Relaxed structures: C2/m Lu2Si2O7(010) on R-3 ZnPdF6(12-32)

2 cells of Lu2Si2O7(010) on 1 of ZnPdF6(12-32), with [101] along [2-201]; the film is strained by +1.7% and −4.0% in the plane and +1.2% along its normal. The learned potential PET-MAD placed the film on the substrate, for up to three pairs of terminations. DFT then relaxed up to 6 Å on each side of the interface, with the rest of the substrate held and the rest of the film rigid, and the same atoms of each slab alone.

The interface (72 F, 20 Lu, 70 O, 12 Pd, 20 Si and 12 Zn atoms), relaxed in r2SCAN+rVV10:
206
Lattice="7.2283 0 0 2.5923 8.3181 0 0 0 56" pbc="T T F"
F 2.356 7.28 7.447
F 2.709 4.639 7.516
F 7.507 5.689 8.145
Pd 2.137 5.933 8.708
F 6.149 8.084 8.875
F 3.198 2.372 9.091
Zn 5.901 6.197 9.097
F 3.997 6.15 9.281
F 1.118 0.745 9.564
F 8.702 7.311 9.966
F 1.877 4.564 10.089
Pd 2.911 0.956 10.259
Zn 6.593 0.812 10.438
F 6.836 2.773 10.591
F 6.596 5.484 10.72
F 4.706 1.132 10.931
F 4.452 3.932 11.136
F 5.262 7.721 11.474
F 2.248 2.135 11.607
Pd 6.204 4.038 11.92
Zn 2.581 4.089 11.869
F 7.277 0.411 12.227
F 2.956 6.026 12.194
F 7.965 4.205 12.668
F 7.722 7.116 12.692
F 5.844 2.607 13.135
F 5.543 5.34 13.166
Zn 5.85 7.316 13.39
Pd 9.483 7.301 13.448
F 3.624 0.929 13.748
F 3.275 3.635 13.723
F 1.171 2.014 14.249
F 4.014 7.511 14.172
F 6.197 0.278 14.673
F 1.91 5.89 14.698
Pd 2.933 2.227 14.986
Zn 6.547 2.227 14.986
F 6.897 4.175 15.299
F 6.548 6.882 15.274
F 4.695 2.44 15.723
F 4.444 5.26 15.799
F 2.591 0.818 16.248
F 2.242 3.525 16.223
Zn 2.592 5.473 16.536
Pd 6.206 5.473 16.536
F 7.229 1.81 16.824
F 2.943 7.422 16.849
F 5.125 0.189 17.35
F 7.969 5.686 17.273
F 5.865 4.065 17.799
F 5.515 6.771 17.774
Zn 3.273 0.402 18.087
Pd 6.888 0.402 18.087
F 3.624 2.351 18.4
F 3.275 5.057 18.375
F 1.422 0.615 18.824
F 1.171 3.436 18.9
F 6.197 1.7 19.325
F 9.138 7.312 19.35
Pd 2.933 3.649 19.637
Zn 6.547 3.649 19.637
F 6.548 8.304 19.925
F 6.897 5.598 19.951
F 4.695 3.862 20.375
F 4.444 6.683 20.451
F 2.591 2.241 20.9
F 2.242 4.947 20.875
Zn 2.592 6.904 21.182
Pd 6.211 6.898 21.185
F 7.16 3.192 21.523
F 0.353 0.519 21.588
F 7.968 7.084 21.94
F 5.116 1.537 22.237
F 5.882 5.488 22.439
F 5.57 8.189 22.476
Zn 3.247 1.81 22.708
Pd 6.93 1.807 22.86
F 3.302 6.418 22.931
F 3.632 3.674 23.203
F 1.501 2.077 23.545
F 8.431 4.859 23.713
F 6.274 3.111 24.126
F 6.723 0.457 24.195
Zn 6.583 5.036 24.219
Pd 3.008 5.11 24.348
F 4.802 5.279 24.944
F 4.533 8.117 24.97
F 7.002 6.484 25.431
F 4.4 0.956 25.555
F 2.47 6.498 25.633
F 2.772 4.017 25.889
Zn 0.412 0.387 26.093
Pd 5.937 7.85 26.339
F 6.633 1.906 26.586
F 4.953 6.41 27.12
F 2.59 1.098 27.162
Lu 4.796 1.87 27.638
Lu 2.911 5.725 27.749
O 7.178 7.885 27.807
O 5.099 3.895 27.882
O 3.097 7.965 27.877
O 1.887 3.971 28.149
O 6.455 5.687 29.236
Si 0.243 0.42 29.297
O 5.937 0.992 29.297
Si 5.304 4.577 29.323
O 8.761 6.57 29.337
Si 7.231 7.072 29.292
O 1.042 1.81 29.398
O 3.565 2.306 29.417
Si 2.098 3.01 29.407
O 3.919 5.376 29.577
O 5.697 3.641 30.604
O 6.649 7.918 30.566
O 3.308 7.943 30.657
O 1.83 3.842 30.796
Lu 4.835 1.671 31.02
Lu 2.537 5.885 31.1
Lu 7.309 3.747 32.046
Lu 4.995 7.922 32.021
O 3.198 1.585 32.411
O 6.495 1.751 32.404
O 8.062 5.773 32.397
O 4.207 5.937 32.42
O 1.212 0.366 33.746
Si 6.914 0.921 33.746
Si 2.782 2.436 33.746
O 1.251 2.981 33.745
O 3.683 3.761 33.746
O 6.123 4.525 33.746
Si 4.596 5.08 33.746
Si 7.692 6.595 33.746
O 6.161 7.14 33.745
O 8.594 7.92 33.746
O 3.198 1.634 35.107
O 6.497 1.725 35.106
O 8.108 5.793 35.107
O 4.179 5.884 35.106
Lu 7.304 3.758 35.428
Lu 4.985 7.917 35.428
Lu 4.847 1.678 36.484
Lu 2.529 5.837 36.484
O 5.656 3.709 36.811
O 1.722 3.806 36.808
O 3.338 7.868 36.811
O 6.632 7.965 36.808
Si 0.326 0.357 38.167
O 6.024 0.902 38.166
O 1.228 1.682 38.167
O 3.667 2.446 38.167
Si 2.141 3.001 38.167
Si 5.237 4.516 38.167
O 3.706 5.061 38.166
O 6.139 5.841 38.167
O 8.578 6.605 38.167
Si 7.051 7.16 38.167
O 5.653 3.714 39.527
O 1.724 3.804 39.526
O 3.335 7.873 39.527
O 6.635 7.963 39.526
Lu 4.848 1.678 39.849
Lu 2.53 5.837 39.849
Lu 7.302 3.757 40.904
Lu 4.984 7.917 40.904
O 3.201 1.629 41.232
O 6.495 1.726 41.229
O 8.111 5.788 41.232
O 4.177 5.885 41.229
O 1.212 0.366 42.588
Si 6.914 0.921 42.587
Si 2.782 2.436 42.588
O 1.251 2.981 42.587
O 3.683 3.761 42.588
O 6.123 4.525 42.588
Si 4.596 5.08 42.587
Si 7.692 6.595 42.588
O 6.161 7.14 42.587
O 8.594 7.92 42.588
O 3.173 1.613 43.933
O 6.521 1.745 43.932
O 8.083 5.772 43.933
O 4.203 5.904 43.932
Lu 7.302 3.757 44.349
Lu 4.984 7.916 44.349
Lu 4.847 1.678 45.283
Lu 2.529 5.837 45.283
O 5.643 3.688 45.748
O 1.734 3.826 45.745
O 3.325 7.847 45.748
O 6.644 7.985 45.745
O 6.07 1.018 46.978
O 3.624 2.337 46.982
O 3.752 5.177 46.978
O 8.534 6.496 46.982
Si 0.345 0.358 47.124
O 1.234 1.678 47.055
Si 2.121 3 47.123
Si 5.255 4.517 47.124
O 6.144 5.837 47.055
Si 7.032 7.159 47.123
Lu 4.849 1.681 48.512
O 5.414 3.727 48.511
O 1.958 3.793 48.506
Lu 2.531 5.84 48.512
O 3.096 7.886 48.511
O 6.868 7.952 48.506

The strained slab of C2/m Lu2Si2O7(010) alone (20 Lu, 70 O and 20 Si atoms), relaxed in r2SCAN+rVV10:
110
Lattice="7.2283 0 0 2.5923 8.3181 0 0 0 34.56" pbc="T T F"
Lu 4.702 1.642 6.998
O 5.299 3.657 7.003
O 2.041 3.852 7.003
Lu 2.638 5.868 6.998
O 3.133 7.913 6.988
O 6.799 7.915 6.989
Si 0.295 0.403 8.358
O 1.047 1.816 8.362
Si 2.078 3.031 8.386
Si 5.263 4.478 8.386
O 6.293 5.694 8.363
Si 7.045 7.107 8.359
O 5.978 0.976 8.472
O 8.591 6.534 8.472
O 3.525 2.261 8.562
O 3.816 5.249 8.561
O 1.725 3.882 9.75
O 3.316 7.915 9.737
O 6.617 7.913 9.737
O 5.614 3.629 9.75
Lu 4.832 1.631 10.194
Lu 2.51 5.878 10.193
Lu 7.284 3.756 11.133
Lu 4.966 7.915 11.138
O 3.167 1.59 11.522
O 6.499 1.752 11.516
O 8.074 5.759 11.519
O 4.177 5.921 11.519
O 1.194 0.365 12.857
Si 6.896 0.92 12.856
Si 2.764 2.435 12.857
O 1.233 2.98 12.855
O 3.666 3.76 12.857
O 6.105 4.524 12.857
Si 4.578 5.079 12.856
Si 7.674 6.594 12.857
O 6.144 7.139 12.855
O 8.576 7.919 12.857
O 3.18 1.633 14.217
O 6.48 1.724 14.216
O 8.09 5.792 14.217
O 4.162 5.883 14.216
Lu 7.286 3.757 14.539
Lu 4.968 7.916 14.539
Lu 4.829 1.677 15.594
Lu 2.511 5.836 15.594
O 5.638 3.708 15.921
O 1.704 3.805 15.919
O 3.32 7.867 15.921
O 6.615 7.964 15.919
Si 0.308 0.356 17.278
O 6.006 0.901 17.276
O 1.21 1.681 17.277
O 3.65 2.445 17.278
Si 2.123 3 17.277
Si 5.219 4.515 17.278
O 3.688 5.06 17.276
O 6.121 5.84 17.277
O 8.56 6.604 17.278
Si 7.033 7.159 17.277
O 5.635 3.713 18.638
O 1.707 3.804 18.637
O 3.317 7.872 18.638
O 6.617 7.963 18.637
Lu 4.83 1.677 18.96
Lu 2.513 5.836 18.96
Lu 7.285 3.756 20.015
Lu 4.966 7.916 20.015
O 3.183 1.628 20.342
O 6.477 1.725 20.34
O 8.093 5.787 20.342
O 4.159 5.884 20.34
O 1.194 0.365 21.699
Si 6.896 0.92 21.698
Si 2.764 2.435 21.698
O 1.233 2.98 21.697
O 3.666 3.76 21.698
O 6.105 4.524 21.699
Si 4.578 5.079 21.698
Si 7.674 6.594 21.698
O 6.144 7.139 21.697
O 8.576 7.919 21.698
O 3.155 1.612 23.044
O 6.503 1.744 23.043
O 8.065 5.771 23.044
O 4.185 5.903 23.043
Lu 7.284 3.756 23.459
Lu 4.966 7.915 23.459
Lu 4.829 1.677 24.393
Lu 2.511 5.836 24.393
O 5.625 3.687 24.859
O 1.716 3.825 24.856
O 3.307 7.846 24.859
O 6.626 7.984 24.856
O 6.052 1.017 26.089
O 3.606 2.336 26.093
O 3.734 5.176 26.089
O 8.517 6.495 26.093
Si 0.327 0.357 26.235
O 1.216 1.677 26.165
Si 2.103 2.999 26.233
Si 5.237 4.516 26.235
O 6.126 5.836 26.165
Si 7.014 7.158 26.233
Lu 4.832 1.68 27.622
O 5.396 3.726 27.621
O 1.94 3.792 27.616
Lu 2.514 5.839 27.622
O 3.078 7.885 27.621
O 6.851 7.951 27.616
